Relaxed surfaces of Sc2Be3Si6O18 (P6/mcc)

Miller indices refer to the conventional cell with roughly a = 9.6 Å, c = 9.2 Å. A slab's termination, or an adsorbate's site, needn't be the most stable one. Unless it was free, the lattice is the bulk crystal's, which may come from another functional.

A (0001) slab (12 Be, 72 O, 8 Sc and 24 Si atoms), relaxed in PBEsol with the first 64 atoms held:
116
Lattice="9.5651 0 0 -4.7826 8.2837 0 0 0 33.3174" pbc="T T F"
O 4.014 1.075 12.054
O 6.627 2.939 12.054
O 1.076 4.014 12.054
O 3.707 4.27 12.054
O -1.844 5.345 12.054
O 0.769 7.208 12.054
Be 4.783 0 13.026
Sc 4.783 2.761 13.026
Be -2.391 4.142 13.026
Be 2.391 4.142 13.026
Sc 0 5.522 13.026
O 5.551 1.075 13.997
O 2.938 2.939 13.997
O -1.076 4.014 13.997
O 5.858 4.27 13.997
O 1.844 5.345 13.997
O -0.769 7.208 13.997
O 2.529 0.687 15.328
Si 6.461 0.819 15.328
O 7.706 1.847 15.328
Si 2.262 2.279 15.328
O 0.67 2.533 15.328
Si -0.843 3.098 15.328
Si 5.625 5.185 15.328
O 4.113 5.75 15.328
Si 2.521 6.005 15.328
O -2.924 6.437 15.328
Si -1.678 7.464 15.328
O 2.254 7.597 15.328
O 5.551 1.075 16.659
O 2.938 2.939 16.659
O -1.076 4.014 16.659
O 5.858 4.27 16.659
O 1.844 5.345 16.659
O -0.769 7.208 16.659
Be 4.783 0 17.63
Sc 4.783 2.761 17.63
Be -2.391 4.142 17.63
Be 2.391 4.142 17.63
Sc 0 5.522 17.63
O 4.014 1.075 18.601
O 6.627 2.939 18.601
O 1.076 4.014 18.601
O 3.707 4.27 18.601
O -1.844 5.345 18.601
O 0.769 7.208 18.601
O 7.036 0.687 19.932
Si 3.104 0.819 19.932
O 1.859 1.847 19.932
Si 7.303 2.279 19.932
O -0.67 2.533 19.932
Si 0.843 3.098 19.932
Si 3.94 5.185 19.932
O 5.452 5.75 19.932
Si -2.521 6.005 19.932
O 2.924 6.437 19.932
Si 1.678 7.464 19.932
O -2.254 7.597 19.932
O 4.014 1.075 21.263
O 6.627 2.939 21.263
O 1.076 4.014 21.263
O 3.707 4.27 21.263
O -1.844 5.345 21.263
O 0.769 7.208 21.263
O 5.479 1.02 7.431
O 6.163 4.201 7.378
O 1.741 5.155 7.475
Sc 5.071 2.78 8.022
Sc 0.183 5.577 8.342
Be 6.906 4.274 8.64
Be 2.295 4.387 8.643
Be 5.026 0.336 8.65
O 3.68 4.193 9.315
O -1.768 5.384 9.336
O 3.97 1.177 9.411
O 0.725 7.244 9.372
O 6.605 2.958 9.464
O 0.968 4.02 9.456
O 5.483 5.67 10.628
O 2.892 6.351 10.642
O 7.023 0.648 10.706
Si 3.098 0.843 10.721
Si 7.279 2.246 10.743
Si 3.956 5.104 10.657
Si -2.488 6.006 10.696
Si 1.682 7.423 10.718
O -2.255 7.601 10.721
O 1.816 1.828 10.76
O -0.692 2.466 10.781
Si 0.795 3.063 10.774
Be 4.783 0 22.178
Be -2.391 4.142 22.178
Be 2.391 4.142 22.178
Sc 4.783 2.761 22.299
Sc 0 5.522 22.299
O 5.696 0.922 23.134
O 2.733 2.89 23.134
O -1.136 3.812 23.134
O 5.919 4.472 23.134
O 2.049 5.394 23.134
O -0.913 7.362 23.134
Si 6.268 0.326 24.581
Si 1.93 2.693 24.581
Si -1.366 3.018 24.581
Si 6.149 5.266 24.581
Si 2.852 5.591 24.581
Si -1.485 7.958 24.581
O 2.46 1.108 24.866
O 7.375 1.576 24.866
O 0.27 2.685 24.866
O 4.513 5.599 24.866
O -2.592 6.707 24.866
O 2.323 7.175 24.866
O 4.783 0 25.347
O -2.391 4.142 25.347
O 2.391 4.142 25.347

A (10-11) slab (12 Be, 72 O, 8 Sc and 24 Si atoms), relaxed in PBEsol with the first 39 atoms held:
116
Lattice="9.5651 0 0 4.7826 12.3862 0 0 0 27.0066" pbc="T T F"
O 10.641 6.596 11.427
O 3.707 6.424 11.618
Si 10.408 8.197 11.637
Si 7.887 1.854 11.804
O 2.254 1.766 11.902
Sc 9.565 4.865 11.899
O 5.551 11.984 12.322
O 7.721 5.705 12.417
O 6.627 9.294 12.408
O 8.796 3.015 12.503
O 7.311 0.847 12.923
Sc 4.783 10.134 12.926
Si 1.678 0.758 13.022
Si 3.94 6.802 13.189
O 10.641 8.575 13.208
O 3.707 8.403 13.398
O 5.452 6.424 13.609
O 12.503 10.738 13.707
O 2.924 0.071 13.786
O 10.334 4.459 13.802
Si 7.044 6.254 13.798
Be 9.565 3.018 13.952
Be 7.174 9.211 13.952
Be 11.956 9.211 13.952
O 0.769 1.577 14.102
O 2.924 5.964 14.119
Si 11.827 12.169 14.107
O 7.721 7.684 14.197
O 10.235 11.998 14.296
O 8.489 10.019 14.507
O 5.858 9.847 14.697
Si 8.722 11.621 14.716
Si 11.243 5.277 14.883
O 7.311 5.189 14.981
Sc 9.565 8.288 14.979
O 8.796 3.021 15.401
O 7.721 0.331 15.488
O 11.41 9.128 15.496
O 10.334 6.438 15.583
O 3.144 2.835 7.581
O 7.719 4.206 7.62
O 5.769 10.156 7.724
O 4.904 0.57 7.809
Be 3.478 1.213 7.793
O 7.762 1.094 7.91
O 10.431 4.553 7.984
Be 4.531 9.307 8.141
O 2.314 0.161 8.15
Be 7.52 2.75 8.233
O 4.587 7.803 8.439
Si 2.306 3.897 8.455
Si 6.289 0.662 8.575
O 12.803 10.026 8.607
Si 8.922 4.45 8.656
Si 6.515 11.097 8.756
Sc 9.708 1.222 8.886
O 6.136 2.375 9.065
O 8.796 2.943 9.336
O 3.008 5.135 9.359
O 1.762 2.718 9.597
Sc 4.746 6.519 9.669
O 11.28 11.85 9.711
O 5.408 11.88 9.702
O 7.29 10.092 9.889
O 8.682 5.398 10.008
Si 12.145 10.416 9.98
O 6.051 4.902 10.166
Si 5.711 3.329 10.33
O 6.628 7.395 10.506
O 8.687 0.961 10.748
O 4.18 3.031 10.738
Be 7.277 5.902 10.69
O 11.247 9.204 10.685
Be 2.431 5.709 10.932
Si 7.318 8.837 10.936
Si 2.6 2.99 10.96
Be 14.172 11.944 11.003
O 13.291 10.636 11.195
O 8.843 8.49 11.357
O 6.549 2.702 11.536
O 1.981 4.336 11.589
Sc 9.58 1.156 15.966
O 2.204 4.279 16.039
Si 7.916 4.187 16.072
Si 5.624 10.228 16.262
O 8.348 11.904 16.268
O 5.743 11.829 16.579
O 4.147 9.731 16.757
Si 12.103 9.767 16.837
Be 7.059 0.295 16.921
O 1.83 1.771 16.866
Be 9.536 6.349 16.926
O 8.973 7.938 16.997
O 5.589 1.003 17.059
Be 2.342 0.227 17.199
Si 2.419 3.236 17.248
O 6.826 3.408 17.158
O 8.799 5.004 17.209
O 6.763 9.51 17.212
O 11.475 11.181 17.347
O 4.052 3.226 17.481
Si 5.419 2.472 17.662
O 8.206 1.215 17.806
Sc 9.349 11.689 17.956
Si 7.645 8.541 18.126
O 11.597 8.756 18.057
Si 10.11 8.246 18.299
O 3.054 0.072 18.597
Si 7.63 2.459 18.645
O 1.728 3.831 18.581
O 10.206 6.675 18.65
O 9.045 9.431 18.801
Sc 9.743 4.756 19.047
O 7.189 7.369 19.003
O 6.08 2.342 19.176
O 8.538 3.335 19.578
